Relaxed structures: Pa-3 MgTe2(100) on Fm-3m SrS(100)

2 cells of MgTe2(100) on 5 of SrS(100), with [01-1] along [01-3]; the film is strained by −4.4% and −4.4% in the plane and +3.5% along its normal. The learned potential PET-MAD placed the film on the substrate, for up to three pairs of terminations. DFT then relaxed up to 6 Å on each side of the interface, with the rest of the substrate held and the rest of the film rigid, and the same atoms of each slab alone.

The strained slab of Pa-3 MgTe2(100) alone (28 Mg and 56 Te atoms), relaxed in r2SCAN+rVV10:
84
Lattice="4.2603 8.5205 0 -8.5205 4.2603 0 0 0 38.4" pbc="T T F"
Te -3.485 1.792 7.283
Te -0.91 4.718 7.283
Te -5.615 8.183 7.282
Te -3.04 11.109 7.283
Mg -0.923 2.098 8.453
Mg -5.067 3.881 8.453
Mg 1.323 6.011 8.453
Mg -3.053 8.488 8.453
Te -2.871 5.619 9.002
Te -6.644 6.286 9.002
Te 3.519 7.749 9.002
Te -0.253 8.415 9.002
Te -1.879 2.423 11.119
Te -5.637 3.052 11.122
Te 0.753 5.182 11.122
Te -4.01 8.813 11.119
Mg -1.984 5.16 11.846
Mg -6.212 7.187 11.847
Mg 0.179 9.317 11.847
Mg -4.114 11.55 11.846
Te 0.082 1.444 12.761
Te -4.653 5.014 12.763
Te 1.738 7.144 12.763
Te -2.048 7.834 12.761
Te -3.589 1.822 14.703
Te -0.984 4.639 14.705
Te -5.719 8.213 14.703
Te -3.114 11.03 14.705
Mg -0.882 1.922 15.554
Mg -5.144 4.054 15.56
Mg 1.246 6.184 15.56
Mg -3.012 8.312 15.554
Te -2.915 5.598 16.408
Te -6.693 6.289 16.404
Te 3.475 7.729 16.408
Te -0.303 8.419 16.404
Te -1.849 2.401 18.345
Te -3.979 8.792 18.345
Te -5.629 3.091 18.35
Te 0.761 5.221 18.35
Mg -1.947 5.117 19.2
Mg -6.205 7.245 19.197
Mg 0.185 9.376 19.197
Mg -4.077 11.508 19.2
Te 0.082 1.444 20.05
Te -2.048 7.834 20.05
Te -4.653 5.014 20.052
Te 1.738 7.144 20.052
Te -3.589 1.822 21.991
Te -0.984 4.639 21.993
Te -5.719 8.213 21.991
Te -3.114 11.03 21.993
Mg -0.882 1.922 22.842
Mg -5.144 4.054 22.849
Mg 1.246 6.184 22.849
Mg -3.012 8.312 22.842
Te -2.915 5.598 23.697
Te -6.693 6.289 23.692
Te 3.475 7.729 23.697
Te -0.303 8.419 23.692
Te -1.849 2.401 25.634
Te -5.629 3.091 25.639
Te 0.761 5.221 25.639
Te -3.979 8.792 25.634
Mg -1.911 5.079 26.543
Mg -6.202 7.301 26.538
Mg 0.188 9.431 26.538
Mg -4.041 11.469 26.543
Te 0.116 1.422 27.269
Te -4.643 5.056 27.27
Te 1.747 7.186 27.27
Te -2.014 7.812 27.269
Te -1.031 4.619 29.374
Te -5.779 8.197 29.366
Te 0.611 10.327 29.366
Te -3.161 11.01 29.374
Mg -0.843 1.772 29.911
Mg -5.198 4.201 29.912
Mg 1.192 6.331 29.912
Mg -2.973 8.162 29.911
Te -2.998 5.547 31.081
Te -6.793 6.279 31.08
Te 3.393 7.678 31.081
Te -0.403 8.41 31.08
